Relaxed crystal structures

MgZnTe2 (I-42d), relaxed in HSEsol:
{"group": "I-42d", "cell": {"a": 6.27, "c": 12.394}, "sites": [["Mg", "4a", 0, 0, 0], ["Zn", "4b", 0, 0, 0.5], ["Te", "8d", 0.2688, 0.25, 0.125]]}

MgZnTe2 (Pmc21), relaxed in HSEsol:
{"group": "Pmc2_1", "cell": {"a": 4.396, "b": 7.672, "c": 7.235}, "sites": [["Mg", "2a", 0, 0.3305, 0], ["Zn", "2b", 0.5, 0.8371, -0.0011], ["Te", "2a", 0, 0.3238, 0.3843], ["Te", "2b", 0.5, 0.8448, 0.3636]]}

MgZnTe2 (P-4m2), relaxed in HSEsol:
{"group": "P-4m2", "cell": {"a": 4.396, "c": 12.593}, "sites": [["Mg", "2g", 0, 0.5, 0.1326], ["Zn", "2g", 0, 0.5, 0.6172], ["Te", "1a", 0, 0, 0], ["Te", "2f", 0.5, 0.5, 0.2655], ["Te", "1d", 0, 0, 0.5]]}

MgZnTe2 (R3m), relaxed in HSEsol:
{"group": "R3m", "cell": {"a": 4.4, "c": 43.562}, "sites": [["Zn", "3a", 0, 0, 0], ["Zn", "3a", 0, 0, 0.4124], ["Mg", "3a", 0, 0, 0.8296], ["Mg", "3a", 0, 0, 0.5836], ["Te", "3a", 0, 0, 0.0604], ["Te", "3a", 0, 0, 0.4729], ["Te", "3a", 0, 0, 0.8933], ["Te", "3a", 0, 0, 0.6475]]}
